Relaxed structures from a DFT study of these cases:
- HfCl4 adsorbed on a full inhibitor layer of ethanol (bound by EtOH → C2H5O* + ½ H2; 5.7 per nm²) on bare Ru(0001)
- the reaction [C2H5O]* + HfCl4 → Cl* + [C2H5O]HfCl3 at a full inhibitor layer of ethanol (bound by EtOH → C2H5O* + ½ H2; 5.7 per nm²) on bare Ru(0001)
- the reaction HfCl4 → HfCl4* (between the inhibitors) at a full inhibitor layer of ethanol (bound by EtOH → C2H5O* + ½ H2; 5.7 per nm²) on bare Ru(0001)
- the reaction HfCl4 → HfCl3* + Cl* at a full inhibitor layer of ethanol (bound by EtOH → C2H5O* + ½ H2; 5.7 per nm²) on bare Ru(0001)
- HfCl4 adsorbed on a full inhibitor layer of ethanol (bound by EtOH → C2H5O* + ½ H2; 5.7 per nm²), less one molecule per cell, on bare Ru(0001)
- the reaction [C2H5O]* + HfCl4 → Cl* + [C2H5O]HfCl3* at a full inhibitor layer of ethanol (bound by EtOH → C2H5O* + ½ H2; 5.7 per nm²), less one molecule per cell, on bare Ru(0001)
- the reaction HfCl4 → HfCl3* + Cl* at a full inhibitor layer of ethanol (bound by EtOH → C2H5O* + ½ H2; 5.7 per nm²), less one molecule per cell, on bare Ru(0001)

They can include metastable forms and reference structures, such as a clean host or a free molecule. Learned potentials proposed many of the starting structures, and made any amorphous part.

A slab (C18Cl4H45HfO9Ru100), relaxed in r2SCAN+rVV10 with the first 50 atoms held:
177
Lattice="13.485 0 0 -6.7425 11.6784 0 0 0 30" pbc="T T F"
Ru 0 1.557 6
Ru 2.697 1.557 6
Ru 5.394 1.557 6
Ru 8.091 1.557 6
Ru 10.788 1.557 6
Ru -1.349 3.893 6
Ru 1.348 3.893 6
Ru 4.045 3.893 6
Ru 6.742 3.893 6
Ru 9.439 3.893 6
Ru -2.697 6.229 6
Ru 0 6.229 6
Ru 2.697 6.229 6
Ru 5.394 6.229 6
Ru 8.091 6.229 6
Ru -4.046 8.564 6
Ru -1.349 8.564 6
Ru 1.348 8.564 6
Ru 4.045 8.564 6
Ru 6.742 8.564 6
Ru -5.394 10.9 6
Ru -2.697 10.9 6
Ru 0 10.9 6
Ru 2.697 10.9 6
Ru 5.394 10.9 6
Ru 1.348 0.779 8.126
Ru 4.045 0.779 8.126
Ru 6.742 0.779 8.126
Ru 9.439 0.779 8.126
Ru 12.136 0.779 8.126
Ru 0 3.114 8.126
Ru 2.697 3.114 8.126
Ru 5.394 3.114 8.126
Ru 8.091 3.114 8.126
Ru 10.788 3.114 8.126
Ru -1.349 5.45 8.126
Ru 1.348 5.45 8.126
Ru 4.045 5.45 8.126
Ru 6.742 5.45 8.126
Ru 9.439 5.45 8.126
Ru -2.697 7.786 8.126
Ru 0 7.786 8.126
Ru 2.697 7.786 8.126
Ru 5.394 7.786 8.126
Ru 8.091 7.786 8.126
Ru -4.046 10.121 8.126
Ru -1.349 10.121 8.126
Ru 1.348 10.121 8.126
Ru 4.045 10.121 8.126
Ru 6.742 10.121 8.126
Ru 2.683 1.547 10.246
Ru 4.056 3.9 10.242
Ru 9.435 3.89 10.232
Ru 0.008 6.228 10.219
Ru -4.051 8.552 10.239
Ru -1.332 8.563 10.242
Ru 6.746 8.561 10.218
Ru -0.005 10.897 10.244
Ru 2.711 10.888 10.239
Ru 0.019 1.547 10.25
Ru 5.397 1.553 10.25
Ru 8.087 1.577 10.257
Ru 10.79 1.561 10.274
Ru -1.355 3.892 10.268
Ru 1.355 3.898 10.275
Ru 6.747 3.873 10.265
Ru -2.699 6.216 10.273
Ru 2.7 6.218 10.264
Ru 5.383 6.226 10.251
Ru 8.106 6.236 10.254
Ru 1.345 8.565 10.269
Ru 4.051 8.569 10.264
Ru -5.396 10.913 10.284
Ru -2.69 10.907 10.25
Ru 5.389 10.896 10.283
Ru 9.396 0.734 12.296
Ru 4.053 0.819 12.3
Ru 6.778 0.754 12.305
Ru 12.138 0.806 12.299
Ru -0.013 3.089 12.292
Ru 2.75 3.114 12.292
Ru 5.378 3.111 12.318
Ru 8.108 3.141 12.324
Ru 6.707 5.431 12.266
Ru 9.437 5.447 12.301
Ru -1.295 5.492 12.305
Ru 1.348 5.457 12.322
Ru 4.056 5.471 12.295
Ru -2.722 7.813 12.287
Ru 0.018 7.753 12.305
Ru 2.734 7.766 12.299
Ru 5.417 7.76 12.303
Ru 8.063 7.77 12.304
Ru -3.998 10.11 12.285
Ru -1.381 10.079 12.307
Ru 6.743 10.08 12.293
Ru 1.312 10.152 12.288
Ru 1.353 0.756 12.386
Ru 10.797 3.113 12.398
Ru 4.021 10.101 12.374
O -1.276 2.336 13.846
O 6.755 8.486 13.84
O 4.024 2.371 13.867
O 9.334 4.029 13.88
O 0.054 6.287 13.871
O -2.678 9.301 13.858
O 1.324 11.66 13.869
O 1.393 0.834 14.371
H 3.221 7.953 14.394
O 3.951 9.91 14.384
H 2.02 9.234 14.706
C 3.076 8.97 14.898
H -5.156 10.536 14.912
H 6.678 11.143 14.908
H 4.184 4.718 14.964
H 6.901 6.174 15.132
H 9.358 6.478 15.056
C -5.766 11.425 15.151
C -1.306 2.399 15.266
C 3.863 2.615 15.263
C 9.16 4.345 15.263
H 2.138 5.45 15.344
C 0.233 6.422 15.283
H 5.252 6.777 15.305
C 6.756 8.314 15.256
C -2.542 9.339 15.272
H -1.435 11.162 15.251
C 1.23 11.621 15.288
H 6.397 1.396 15.373
H 10.217 1.558 15.366
H -2.612 5.632 15.355
H -3.174 11.383 15.394
H 11.498 0.367 15.532
H 8.011 2.074 15.541
H 2.791 2.621 15.479
H 5.615 3.853 15.532
H 8.082 4.38 15.46
H 0.648 7.42 15.472
H -1.69 8.704 15.548
H -0.287 2.208 15.611
H -1.585 3.423 15.551
C 4.529 3.919 15.631
H 0.768 4.356 15.567
C 9.814 5.658 15.619
C 6.285 6.93 15.628
H 7.777 8.489 15.614
H 0.606 10.761 15.564
H -3.449 8.906 15.714
H 6.101 9.084 15.675
C -2.337 10.764 15.719
H 2.236 11.446 15.681
C 7.383 1.227 15.813
C 11.202 1.383 15.804
H 4.309 1.781 15.813
C 1.154 5.348 15.809
H -0.752 6.372 15.758
H 9.582 3.53 15.86
C 3.269 8.762 16.394
C 1.095 0.049 16.638
H 4.274 8.413 16.627
H 4.263 4.217 16.652
H 9.715 5.853 16.691
H 6.347 6.781 16.71
H 2.555 8.026 16.772
H -2.237 10.832 16.806
H 2.101 0.392 16.883
H 7.288 1.193 16.902
H 11.122 1.456 16.893
H 1.264 5.433 16.894
H 3.104 9.706 16.92
H 0.389 0.819 16.952
H -5.855 10.825 17.221
Cl 7.306 4.138 18.292
Cl 4.186 2.013 18.804
Cl 3.975 5.833 18.984
Hf 5.275 3.966 19.368
Cl 5.704 3.881 21.624

A slab (C18Cl4H45HfO9Ru100), relaxed in r2SCAN+rVV10 with the first 50 atoms held:
177
Lattice="13.485 0 0 -6.7425 11.6784 0 0 0 30" pbc="T T F"
Ru 0 1.557 6
Ru 2.697 1.557 6
Ru 5.394 1.557 6
Ru 8.091 1.557 6
Ru 10.788 1.557 6
Ru -1.349 3.893 6
Ru 1.348 3.893 6
Ru 4.045 3.893 6
Ru 6.742 3.893 6
Ru 9.439 3.893 6
Ru -2.697 6.229 6
Ru 0 6.229 6
Ru 2.697 6.229 6
Ru 5.394 6.229 6
Ru 8.091 6.229 6
Ru -4.046 8.564 6
Ru -1.349 8.564 6
Ru 1.348 8.564 6
Ru 4.045 8.564 6
Ru 6.742 8.564 6
Ru -5.394 10.9 6
Ru -2.697 10.9 6
Ru 0 10.9 6
Ru 2.697 10.9 6
Ru 5.394 10.9 6
Ru 1.348 0.779 8.126
Ru 4.045 0.779 8.126
Ru 6.742 0.779 8.126
Ru 9.439 0.779 8.126
Ru 12.136 0.779 8.126
Ru 0 3.114 8.126
Ru 2.697 3.114 8.126
Ru 5.394 3.114 8.126
Ru 8.091 3.114 8.126
Ru 10.788 3.114 8.126
Ru -1.349 5.45 8.126
Ru 1.348 5.45 8.126
Ru 4.045 5.45 8.126
Ru 6.742 5.45 8.126
Ru 9.439 5.45 8.126
Ru -2.697 7.786 8.126
Ru 0 7.786 8.126
Ru 2.697 7.786 8.126
Ru 5.394 7.786 8.126
Ru 8.091 7.786 8.126
Ru -4.046 10.121 8.126
Ru -1.349 10.121 8.126
Ru 1.348 10.121 8.126
Ru 4.045 10.121 8.126
Ru 6.742 10.121 8.126
Ru 2.683 1.547 10.246
Ru 4.055 3.901 10.242
Ru 9.435 3.89 10.232
Ru 0.008 6.228 10.219
Ru -4.051 8.552 10.239
Ru -1.332 8.564 10.242
Ru 6.747 8.561 10.219
Ru -0.006 10.898 10.244
Ru 2.711 10.888 10.239
Ru 0.02 1.547 10.251
Ru 5.398 1.553 10.251
Ru 8.087 1.577 10.257
Ru 10.79 1.561 10.275
Ru -1.354 3.892 10.268
Ru 1.356 3.898 10.277
Ru 6.747 3.873 10.265
Ru -2.699 6.216 10.274
Ru 2.701 6.217 10.265
Ru 5.381 6.226 10.252
Ru 8.107 6.237 10.254
Ru 1.345 8.565 10.268
Ru 4.052 8.569 10.263
Ru -5.396 10.913 10.284
Ru -2.69 10.907 10.251
Ru 5.389 10.896 10.284
Ru 9.396 0.732 12.296
Ru 4.052 0.82 12.3
Ru 6.78 0.755 12.307
Ru 12.14 0.807 12.3
Ru -0.013 3.089 12.292
Ru 2.751 3.114 12.292
Ru 5.378 3.11 12.318
Ru 8.108 3.14 12.323
Ru 6.707 5.431 12.266
Ru 9.435 5.445 12.302
Ru -1.295 5.492 12.304
Ru 1.346 5.459 12.322
Ru 4.056 5.468 12.296
Ru -2.721 7.814 12.287
Ru 0.017 7.752 12.304
Ru 2.734 7.768 12.301
Ru 5.418 7.761 12.302
Ru 8.065 7.769 12.305
Ru -3.998 10.109 12.284
Ru -1.381 10.078 12.308
Ru 6.743 10.079 12.294
Ru 1.313 10.152 12.286
Ru 1.354 0.757 12.388
Ru 10.798 3.113 12.399
Ru 4.021 10.1 12.373
O -1.277 2.333 13.847
O 6.757 8.489 13.84
O 4.025 2.371 13.868
O 9.335 4.024 13.879
O 0.053 6.287 13.87
O -2.678 9.302 13.859
O 1.324 11.658 13.87
O 1.393 0.836 14.373
H 3.212 7.945 14.37
O 3.946 9.901 14.384
H 2.015 9.228 14.704
C 3.071 8.959 14.887
H -5.153 10.537 14.91
H 6.68 11.142 14.906
H 4.174 4.718 14.978
H 6.937 6.182 15.144
H 9.386 6.466 15.065
C -5.765 11.425 15.15
H 10.206 1.54 15.339
C -1.317 2.383 15.267
C 3.868 2.612 15.265
C 9.166 4.334 15.263
H 2.118 5.41 15.348
C 0.233 6.419 15.282
H 5.276 6.758 15.287
C 6.753 8.319 15.256
C -2.551 9.337 15.273
H -1.436 11.156 15.268
C 1.224 11.611 15.288
H 6.398 1.394 15.364
H -2.592 5.603 15.356
H -3.176 11.383 15.386
H 11.486 0.349 15.515
H 2.796 2.613 15.485
H 5.616 3.857 15.523
H 8.089 4.378 15.461
H 0.667 7.408 15.471
H 8.013 2.062 15.571
H -0.3 2.19 15.618
H -1.599 3.404 15.559
C 4.53 3.917 15.636
H 0.727 4.343 15.564
C 9.835 5.638 15.624
C 6.3 6.929 15.627
H 7.77 8.508 15.619
H -1.702 8.701 15.553
H 0.597 10.751 15.555
H -3.461 8.906 15.709
H 6.086 9.081 15.671
C -2.345 10.762 15.723
H 2.227 11.432 15.686
C 7.375 1.214 15.82
C 11.186 1.364 15.789
H 4.32 1.777 15.81
C 1.132 5.328 15.809
H -0.754 6.39 15.756
H 9.581 3.512 15.855
C 3.268 8.726 16.38
C 1.093 0.046 16.638
H 4.273 8.373 16.603
H 4.274 4.205 16.661
H 9.741 5.829 16.697
H 6.346 6.784 16.711
H 2.555 7.985 16.749
H -2.261 10.828 16.812
H 2.097 0.395 16.885
H 7.261 1.165 16.906
H 11.093 1.432 16.877
H 1.239 5.409 16.895
H 3.106 9.663 16.919
H 0.382 0.811 16.954
H -5.851 10.82 17.219
Cl 7.334 4.144 18.291
Cl 4.256 1.963 18.794
Cl 3.977 5.777 19.013
Hf 5.312 3.93 19.375
Cl 5.75 3.831 21.628

A slab (C18H45O9Ru100), relaxed in r2SCAN+rVV10 with the first 50 atoms held:
172
Lattice="13.485 0 0 -6.7425 11.6784 0 0 0 25" pbc="T T F"
Ru 0 1.557 6
Ru 2.697 1.557 6
Ru 5.394 1.557 6
Ru 8.091 1.557 6
Ru 10.788 1.557 6
Ru -1.349 3.893 6
Ru 1.348 3.893 6
Ru 4.045 3.893 6
Ru 6.742 3.893 6
Ru 9.439 3.893 6
Ru -2.697 6.229 6
Ru 0 6.229 6
Ru 2.697 6.229 6
Ru 5.394 6.229 6
Ru 8.091 6.229 6
Ru -4.046 8.564 6
Ru -1.349 8.564 6
Ru 1.348 8.564 6
Ru 4.045 8.564 6
Ru 6.742 8.564 6
Ru -5.394 10.9 6
Ru -2.697 10.9 6
Ru 0 10.9 6
Ru 2.697 10.9 6
Ru 5.394 10.9 6
Ru 1.348 0.779 8.126
Ru 4.045 0.779 8.126
Ru 6.742 0.779 8.126
Ru 9.439 0.779 8.126
Ru 12.136 0.779 8.126
Ru 0 3.114 8.126
Ru 2.697 3.114 8.126
Ru 5.394 3.114 8.126
Ru 8.091 3.114 8.126
Ru 10.788 3.114 8.126
Ru -1.349 5.45 8.126
Ru 1.348 5.45 8.126
Ru 4.045 5.45 8.126
Ru 6.742 5.45 8.126
Ru 9.439 5.45 8.126
Ru -2.697 7.786 8.126
Ru 0 7.786 8.126
Ru 2.697 7.786 8.126
Ru 5.394 7.786 8.126
Ru 8.091 7.786 8.126
Ru -4.046 10.121 8.126
Ru -1.349 10.121 8.126
Ru 1.348 10.121 8.126
Ru 4.045 10.121 8.126
Ru 6.742 10.121 8.126
Ru 0.018 1.548 10.245
Ru 2.68 1.547 10.245
Ru 10.776 1.549 10.249
Ru -1.352 3.905 10.243
Ru 4.054 3.903 10.242
Ru 9.439 3.888 10.25
Ru 0.005 6.226 10.224
Ru 8.104 6.239 10.244
Ru -4.05 8.55 10.241
Ru 6.745 8.559 10.218
Ru -0.007 10.896 10.247
Ru 2.708 10.89 10.244
Ru 5.401 1.555 10.254
Ru 8.089 1.571 10.258
Ru 1.355 3.9 10.275
Ru 6.74 3.877 10.255
Ru -2.694 6.217 10.271
Ru 2.701 6.22 10.268
Ru 5.387 6.22 10.277
Ru -1.333 8.563 10.252
Ru 1.344 8.563 10.274
Ru 4.046 8.569 10.268
Ru -5.396 10.914 10.282
Ru -2.69 10.907 10.253
Ru 5.389 10.894 10.278
Ru 4.047 0.824 12.3
Ru 6.778 0.75 12.305
Ru 9.393 0.765 12.304
Ru 12.126 0.815 12.288
Ru -0.032 3.095 12.282
Ru 2.749 3.113 12.293
Ru 5.353 3.1 12.315
Ru 10.836 3.087 12.3
Ru 8.106 3.161 12.324
Ru 6.761 5.417 12.294
Ru 9.419 5.423 12.298
Ru -1.324 5.468 12.307
Ru 1.344 5.458 12.329
Ru 4.029 5.477 12.306
Ru -2.721 7.813 12.288
Ru 0.017 7.752 12.32
Ru 2.728 7.769 12.299
Ru 5.398 7.765 12.31
Ru 8.051 7.793 12.299
Ru -3.999 10.105 12.285
Ru -1.384 10.081 12.315
Ru 1.319 10.142 12.297
Ru 6.741 10.076 12.29
Ru 1.342 0.76 12.38
Ru 4.027 10.116 12.373
O -1.342 2.384 13.845
O 6.726 8.484 13.841
O 4.017 2.382 13.876
O 8.239 4.654 13.919
O -0.019 6.159 13.854
O -2.686 9.306 13.862
O 1.317 11.677 13.863
O 1.36 0.837 14.364
O 4.058 10.104 14.374
H 3.399 8.173 14.705
H 2.167 9.417 14.838
H -5.27 10.535 14.909
H 6.584 11.199 14.86
H 3.606 4.753 15.047
H -3.186 5.997 15.004
C 3.228 9.218 15.059
C -5.858 11.442 15.131
H 6.333 1.475 15.218
H 6.618 6.227 15.202
C 7.927 0.043 15.279
C -1.364 2.503 15.263
C 3.802 2.624 15.269
C 8.696 4.598 15.267
C -0.028 5.951 15.266
C 6.657 8.374 15.262
C -2.586 9.363 15.277
H -1.491 11.195 15.27
H 7.932 2.18 15.393
H 9.367 3.737 15.364
H 5.255 4.205 15.386
H 0.2 4.895 15.443
H 5.03 6.967 15.368
H -3.235 11.406 15.363
H 10.152 1.701 15.459
H 2.746 2.424 15.469
H -1.657 3.532 15.506
H 11.421 0.486 15.571
H -0.341 2.337 15.613
C 4.201 4.035 15.624
H -1.043 6.154 15.628
H 1.983 6.628 15.581
H 8.796 6.737 15.553
H -1.737 8.737 15.582
H 6.044 9.207 15.615
H 0.572 10.866 15.589
C 7.303 1.347 15.704
C 9.433 5.859 15.66
C 6.074 7.045 15.677
H 0.755 7.893 15.736
H 7.672 8.502 15.655
H -3.5 8.928 15.701
C -2.403 10.794 15.715
H 2.18 11.597 15.709
H 4.398 1.9 15.836
C 11.153 1.508 15.85
H 7.829 4.429 15.918
C 0.977 6.844 15.945
C 0.969 0.059 16.621
C 3.45 9.291 16.565
H 4.042 4.225 16.689
H 9.771 5.791 16.698
H 7.172 1.384 16.789
H 6.133 6.926 16.763
H 4.445 8.947 16.846
H -2.333 10.869 16.803
H 1.989 0.32 16.908
H 0.314 0.882 16.906
H 11.125 1.591 16.94
H 3.34 10.32 16.913
H 0.953 6.686 17.027
H 2.718 8.672 17.088
H -6.076 10.855 17.192

A slab (C18H45O9Ru100), relaxed in r2SCAN+rVV10 with the first 50 atoms held:
172
Lattice="13.485 0 0 -6.7425 11.6784 0 0 0 25" pbc="T T F"
Ru 0 1.557 6
Ru 2.697 1.557 6
Ru 5.394 1.557 6
Ru 8.091 1.557 6
Ru 10.788 1.557 6
Ru -1.349 3.893 6
Ru 1.348 3.893 6
Ru 4.045 3.893 6
Ru 6.742 3.893 6
Ru 9.439 3.893 6
Ru -2.697 6.229 6
Ru 0 6.229 6
Ru 2.697 6.229 6
Ru 5.394 6.229 6
Ru 8.091 6.229 6
Ru -4.046 8.564 6
Ru -1.349 8.564 6
Ru 1.348 8.564 6
Ru 4.045 8.564 6
Ru 6.742 8.564 6
Ru -5.394 10.9 6
Ru -2.697 10.9 6
Ru 0 10.9 6
Ru 2.697 10.9 6
Ru 5.394 10.9 6
Ru 1.348 0.779 8.126
Ru 4.045 0.779 8.126
Ru 6.742 0.779 8.126
Ru 9.439 0.779 8.126
Ru 12.136 0.779 8.126
Ru 0 3.114 8.126
Ru 2.697 3.114 8.126
Ru 5.394 3.114 8.126
Ru 8.091 3.114 8.126
Ru 10.788 3.114 8.126
Ru -1.349 5.45 8.126
Ru 1.348 5.45 8.126
Ru 4.045 5.45 8.126
Ru 6.742 5.45 8.126
Ru 9.439 5.45 8.126
Ru -2.697 7.786 8.126
Ru 0 7.786 8.126
Ru 2.697 7.786 8.126
Ru 5.394 7.786 8.126
Ru 8.091 7.786 8.126
Ru -4.046 10.121 8.126
Ru -1.349 10.121 8.126
Ru 1.348 10.121 8.126
Ru 4.045 10.121 8.126
Ru 6.742 10.121 8.126
Ru 0.016 1.548 10.246
Ru 2.68 1.548 10.246
Ru -1.351 3.906 10.247
Ru 4.054 3.903 10.243
Ru 0.005 6.226 10.223
Ru 8.105 6.238 10.245
Ru -4.051 8.55 10.241
Ru -1.334 8.566 10.247
Ru 6.743 8.561 10.22
Ru -0.009 10.898 10.246
Ru 2.71 10.891 10.243
Ru 10.778 1.55 10.251
Ru 5.401 1.555 10.253
Ru 8.09 1.571 10.258
Ru 1.354 3.898 10.276
Ru 6.743 3.878 10.254
Ru 9.44 3.888 10.251
Ru -2.691 6.216 10.273
Ru 2.701 6.217 10.271
Ru 5.388 6.22 10.275
Ru 1.344 8.565 10.268
Ru 4.049 8.569 10.266
Ru -5.398 10.915 10.282
Ru -2.692 10.907 10.251
Ru 5.389 10.895 10.282
Ru 4.049 0.822 12.298
Ru 6.776 0.754 12.306
Ru 9.395 0.763 12.307
Ru 12.125 0.813 12.294
Ru -0.032 3.093 12.284
Ru 2.749 3.116 12.295
Ru 5.355 3.098 12.312
Ru 10.834 3.089 12.302
Ru 8.107 3.16 12.326
Ru 6.761 5.418 12.294
Ru 9.42 5.425 12.299
Ru -1.324 5.472 12.314
Ru 1.343 5.456 12.324
Ru 4.039 5.471 12.303
Ru -2.722 7.813 12.285
Ru 0.013 7.755 12.306
Ru 2.728 7.766 12.304
Ru 5.408 7.767 12.304
Ru 8.05 7.796 12.299
Ru -4.002 10.106 12.284
Ru -1.386 10.081 12.314
Ru 1.309 10.147 12.285
Ru 6.738 10.079 12.295
Ru 1.343 0.76 12.382
Ru 4.013 10.107 12.375
O -1.333 2.381 13.847
O 6.717 8.5 13.846
O 4.027 2.375 13.872
O 8.25 4.655 13.923
O 0.005 6.266 13.856
O -2.69 9.3 13.859
O 1.325 11.674 13.86
O 1.391 0.843 14.367
H 3.166 8.001 14.425
O 3.906 9.95 14.388
H 1.963 9.288 14.675
C 3.013 9.027 14.902
H -5.239 10.541 14.915
H 6.619 11.214 14.897
H -3.158 6.018 14.997
H 4.076 4.741 15.056
C -5.816 11.453 15.146
H 6.646 6.232 15.193
C 7.99 0.018 15.28
H 6.393 1.447 15.334
C -1.302 2.49 15.264
C 3.881 2.615 15.273
C 8.729 4.61 15.265
C 0.072 6.345 15.283
H 5.031 6.922 15.282
C 6.607 8.381 15.265
C -2.598 9.351 15.276
H -1.446 11.149 15.274
H 8 2.155 15.392
H 9.411 3.757 15.354
H 5.59 3.91 15.42
H 2.116 5.723 15.433
H -3.186 11.409 15.355
H 10.196 1.741 15.525
H 2.811 2.589 15.5
H -1.547 3.529 15.526
H 0.953 4.393 15.484
H 8.814 6.753 15.523
H 11.438 0.492 15.589
H -0.274 2.283 15.576
C 4.52 3.93 15.643
C 9.455 5.88 15.646
C 6.055 7.03 15.646
H 0.293 7.385 15.551
H -1.773 8.698 15.587
H 5.952 9.188 15.606
H 0.633 10.845 15.6
C 7.396 1.322 15.748
H -0.917 6.091 15.682
H 7.605 8.538 15.692
H -3.53 8.947 15.692
C -2.373 10.776 15.714
H 2.259 11.548 15.667
H 4.356 1.789 15.812
C 1.139 5.418 15.814
C 11.204 1.52 15.88
H 7.874 4.433 15.93
C 3.155 8.86 16.409
C 1.045 0.076 16.633
H 4.377 4.148 16.705
H 9.785 5.828 16.688
H 6.062 6.903 16.732
H 4.154 8.531 16.687
H 7.343 1.361 16.84
H 2.434 8.125 16.777
H -2.309 10.851 16.803
H 2.069 0.346 16.894
H 0.391 0.896 16.93
H 1.162 5.444 16.907
H 2.96 9.814 16.904
H 11.216 1.597 16.971
H -5.981 10.873 17.216

A slab (C18Cl4H45HfO9Ru100), relaxed in r2SCAN+rVV10 with the first 50 atoms held:
177
Lattice="13.485 0 0 -6.7425 11.6784 0 0 0 30" pbc="T T F"
Ru 0 1.557 6
Ru 2.697 1.557 6
Ru 5.394 1.557 6
Ru 8.091 1.557 6
Ru 10.788 1.557 6
Ru -1.349 3.893 6
Ru 1.348 3.893 6
Ru 4.045 3.893 6
Ru 6.742 3.893 6
Ru 9.439 3.893 6
Ru -2.697 6.229 6
Ru 0 6.229 6
Ru 2.697 6.229 6
Ru 5.394 6.229 6
Ru 8.091 6.229 6
Ru -4.046 8.564 6
Ru -1.349 8.564 6
Ru 1.348 8.564 6
Ru 4.045 8.564 6
Ru 6.742 8.564 6
Ru -5.394 10.9 6
Ru -2.697 10.9 6
Ru 0 10.9 6
Ru 2.697 10.9 6
Ru 5.394 10.9 6
Ru 1.348 0.779 8.126
Ru 4.045 0.779 8.126
Ru 6.742 0.779 8.126
Ru 9.439 0.779 8.126
Ru 12.136 0.779 8.126
Ru 0 3.114 8.126
Ru 2.697 3.114 8.126
Ru 5.394 3.114 8.126
Ru 8.091 3.114 8.126
Ru 10.788 3.114 8.126
Ru -1.349 5.45 8.126
Ru 1.348 5.45 8.126
Ru 4.045 5.45 8.126
Ru 6.742 5.45 8.126
Ru 9.439 5.45 8.126
Ru -2.697 7.786 8.126
Ru 0 7.786 8.126
Ru 2.697 7.786 8.126
Ru 5.394 7.786 8.126
Ru 8.091 7.786 8.126
Ru -4.046 10.121 8.126
Ru -1.349 10.121 8.126
Ru 1.348 10.121 8.126
Ru 4.045 10.121 8.126
Ru 6.742 10.121 8.126
Ru 10.793 1.564 10.222
Ru 4.055 3.894 10.217
Ru 6.747 3.898 10.243
Ru 0.003 6.234 10.226
Ru 5.392 6.232 10.247
Ru 8.112 6.216 10.244
Ru -4.052 8.562 10.233
Ru -1.339 8.563 10.241
Ru 4.044 8.569 10.249
Ru 6.737 8.574 10.238
Ru 5.395 10.901 10.244
Ru 8.077 1.543 10.273
Ru 0.019 1.561 10.274
Ru 2.685 1.56 10.295
Ru 5.393 1.551 10.269
Ru -1.348 3.899 10.272
Ru 1.362 3.886 10.265
Ru 9.444 3.902 10.276
Ru -2.704 6.222 10.27
Ru 2.707 6.231 10.254
Ru 1.351 8.576 10.259
Ru -5.385 10.903 10.255
Ru -2.702 10.92 10.253
Ru 0.001 10.904 10.263
Ru 2.695 10.895 10.257
Ru 9.515 0.792 12.281
Ru 12.11 0.81 12.27
Ru 0.022 3.141 12.349
Ru 5.447 3.109 12.271
Ru 8.054 3.12 12.293
Ru 10.793 3.084 12.299
Ru 4.049 5.432 12.291
Ru -1.329 5.482 12.28
Ru 1.317 5.515 12.279
Ru 6.746 5.496 12.292
Ru -2.714 7.847 12.269
Ru 0.03 7.758 12.304
Ru 2.728 7.807 12.276
Ru 5.413 7.759 12.292
Ru 8.032 7.775 12.281
Ru -4.029 10.059 12.299
Ru -1.371 10.092 12.267
Ru 4.066 10.094 12.33
Ru 6.748 10.124 12.268
Ru 1.325 10.175 12.313
Ru 1.287 0.718 12.368
Ru 4.03 0.757 12.359
Ru 2.732 3.173 12.354
Ru 9.465 5.439 12.378
Ru 6.762 0.734 12.483
O 10.873 1.509 13.846
O 6.691 2.396 13.839
O 0.324 6.435 13.942
O 6.731 7.039 13.863
O -2.89 9.168 13.929
O 0.777 11.133 14.101
O 9.461 5.583 14.345
O 4.328 10.081 14.301
O 0.989 0.475 14.538
Cl 3.54 4.258 14.484
H 6.466 10.538 14.643
Cl 4.074 0.647 14.801
Hf 2.059 2.107 14.763
Cl 0.004 3.488 14.796
H -2.008 5.472 14.789
H 3.315 8.372 14.807
H -1.026 10.356 14.804
H 10.604 3.949 14.879
H -5.28 10.197 14.89
H 6.766 4.654 15.033
H -4.294 8.119 15.003
H 0.375 9.306 14.951
H 2.41 9.874 14.991
C 10.51 5.027 15.092
H 1.643 7.499 15.108
C -3.272 8.483 15.135
C 3.402 9.433 15.122
C 0.039 10.343 15.051
C -6.089 10.898 15.121
C 0.961 6.649 15.209
H -2.639 7.598 15.213
H 11.453 0.245 15.327
C 11.054 1.257 15.252
C 6.621 2.556 15.262
H 8.294 3.884 15.329
C 6.764 7.202 15.286
H 1.561 5.765 15.439
H 9.01 0.717 15.491
H 4.626 7.189 15.493
H 6.906 8.271 15.481
H 11.788 1.97 15.626
H 5.575 2.515 15.564
C 7.246 3.867 15.611
H 7.644 6.659 15.647
H 7.148 1.714 15.709
H 5.372 5.645 15.875
C 5.496 6.72 15.949
C 9.742 1.367 15.973
H 9.372 2.39 15.962
H -0.715 7.711 16.058
C -0.038 6.894 16.313
H -3.691 10.262 16.304
C -3.147 9.324 16.384
H -0.625 5.999 16.51
C 0.244 10.805 16.481
C 10.313 5.23 16.588
C 3.808 9.514 16.582
H -2.11 9.562 16.612
C -6.297 11.028 16.613
H 6.483 0.072 16.681
H 7.14 4.087 16.677
H 4.831 9.167 16.721
H 1.303 10.906 16.714
H 13.096 0.016 16.837
H 9.362 4.815 16.919
H -3.149 6.288 16.856
H 3.746 10.541 16.943
H 9.855 1.063 17.018
H 5.518 6.984 17.009
H 6.971 10.047 17.039
Cl 2.282 2.432 17.141
H -2.374 4.722 17.135
H -5.405 11.425 17.099
H 0.493 7.162 17.23
H -3.556 8.761 17.228
H 3.148 8.895 17.196
H -0.168 10.058 17.163
